Relaxed crystal structures

AgAl4BS8 (F-43m), relaxed in r2SCAN:
{"group": "F-43m", "cell": {"a": 9.923}, "sites": [["Ag", "4a", 0, 0, 0], ["B", "4c", 0.25, 0.25, 0.25], ["Al", "16e", 0.6322, 0.6322, 0.6322], ["S", "16e", 0.3732, 0.3732, 0.3732], ["S", "16e", 0.8638, 0.8638, 0.8638]]}

AgSiBS4 (I-4), relaxed in r2SCAN:
{"group": "I-4", "cell": {"a": 5.489, "c": 8.672}, "sites": [["Si", "2a", 0, 0, 0], ["B", "2c", 0, 0.5, 0.25], ["Ag", "2d", 0, 0.5, 0.75], ["S", "8g", 0.1907, 0.2824, 0.1215]]}

AgAlB4S8 (C2), relaxed in r2SCAN:
{"group": "C2", "cell": {"a": 7.524, "b": 8.168, "c": 7.301, "beta": 91.54}, "sites": [["Ag", "2a", 0, 0, 0], ["Al", "2b", 0, 0.4261, 0.5], ["B", "2b", 0, 0.0174, 0.5], ["B", "2a", 0, 0.4735, 0], ["B", "4c", 0.7393, 0.2415, 0.7496], ["S", "4c", 0.9742, 0.1592, 0.7037], ["S", "4c", 0.2804, 0.8516, 0.9764], ["S", "4c", 0.4709, 0.1035, 0.2287], ["S", "4c", 0.8006, 0.8692, 0.474]]}

AgScB4S8 (C2), relaxed in r2SCAN:
{"group": "C2", "cell": {"a": 7.818, "b": 7.848, "c": 7.663, "beta": 90.47}, "sites": [["Ag", "2a", 0, 0, 0], ["Sc", "2b", 0, 0.443, 0.5], ["B", "2b", 0, 0.0096, 0.5], ["B", "2a", 0, 0.4785, 0], ["B", "4c", 0.7438, 0.2437, 0.7554], ["S", "4c", 0.9691, 0.1527, 0.7006], ["S", "4c", 0.2861, 0.8551, 0.9715], ["S", "4c", 0.4633, 0.1106, 0.2122], ["S", "4c", 0.8061, 0.8616, 0.4657]]}

AgB5S8 (Imm2), relaxed in r2SCAN:
{"group": "Imm2", "cell": {"a": 9.696, "b": 9.828, "c": 4.361}, "sites": [["Ag", "2a", 0, 0, 0.27], ["B", "2b", 0, 0.5, 0.7882], ["B", "8e", 0.1691, 0.3329, 0.2878], ["S", "4c", 0.3281, 0, 0.0372], ["S", "4d", 0, 0.3316, 0.0377], ["S", "8e", 0.1667, 0.1746, 0.542]]}

B2S3 (Cc), relaxed in r2SCAN:
{"group": "Cc", "cell": {"a": 5.525, "b": 9.814, "c": 5.481, "beta": 108.06}, "sites": [["B", "4a", 0.0313, 0.4149, 0.0018], ["B", "4a", 0, 0.7457, 0], ["S", "4a", 0.3974, 0.0778, 0.1254], ["S", "4a", 0.3834, 0.4009, 0.1235], ["S", "4a", 0.3816, 0.7571, 0.122]]}

AgHfBS4 (Cmcm), relaxed in r2SCAN:
{"group": "Cmcm", "cell": {"a": 6.606, "b": 10.422, "c": 7.535}, "sites": [["Hf", "4a", 0, 0, 0], ["B", "4c", 0, 0.3354, 0.25], ["Ag", "4c", 0, 0.669, 0.25], ["S", "8f", 0, 0.2354, 0.0471], ["S", "8g", 0.2351, 0.466, 0.25]]}

Ag2B3AsS8 (P-4), relaxed in r2SCAN:
{"group": "P-4", "cell": {"a": 5.496, "c": 8.454}, "sites": [["As", "1a", 0, 0, 0], ["B", "1d", 0.5, 0.5, 0.5], ["B", "2g", 0, 0.5, 0.2712], ["Ag", "2g", 0, 0.5, 0.7336], ["S", "4h", 0.1955, 0.2896, 0.1356], ["S", "4h", 0.6739, 0.7596, 0.6102]]}

AgB5S8 (P-42m), relaxed in r2SCAN:
{"group": "P-42m", "cell": {"a": 4.473, "c": 10.656}, "sites": [["Ag", "1a", 0, 0, 0], ["B", "1b", 0.5, 0.5, 0.5], ["B", "4m", 0, 0.5, 0.2841], ["S", "4n", 0.2543, 0.2543, 0.1824], ["S", "4n", 0.2483, 0.2483, 0.6031]]}

YAgB4S8 (C2), relaxed in r2SCAN:
{"group": "C2", "cell": {"a": 7.977, "b": 7.579, "c": 8.003, "beta": 89.63}, "sites": [["Ag", "2a", 0, 0, 0], ["Y", "2b", 0, 0.4725, 0.5], ["B", "2b", 0, -0.0014, 0.5], ["B", "2a", 0, 0.4804, 0], ["B", "4c", 0.7506, 0.2396, 0.7585], ["S", "4c", 0.9687, 0.1417, 0.6983], ["S", "4c", 0.2915, 0.857, 0.9639], ["S", "4c", 0.4588, 0.1191, 0.1982], ["S", "4c", 0.8106, 0.8426, 0.4648]]}

AgAl5S8 (F-43m), relaxed in PBEsol:
{"group": "F-43m", "cell": {"a": 10.072}, "sites": [["Ag", "4a", 0, 0, 0], ["Al", "4c", 0.25, 0.25, 0.25], ["Al", "16e", 0.6314, 0.6314, 0.6314], ["S", "16e", 0.3836, 0.3836, 0.3836], ["S", "16e", 0.8638, 0.8638, 0.8638]]}
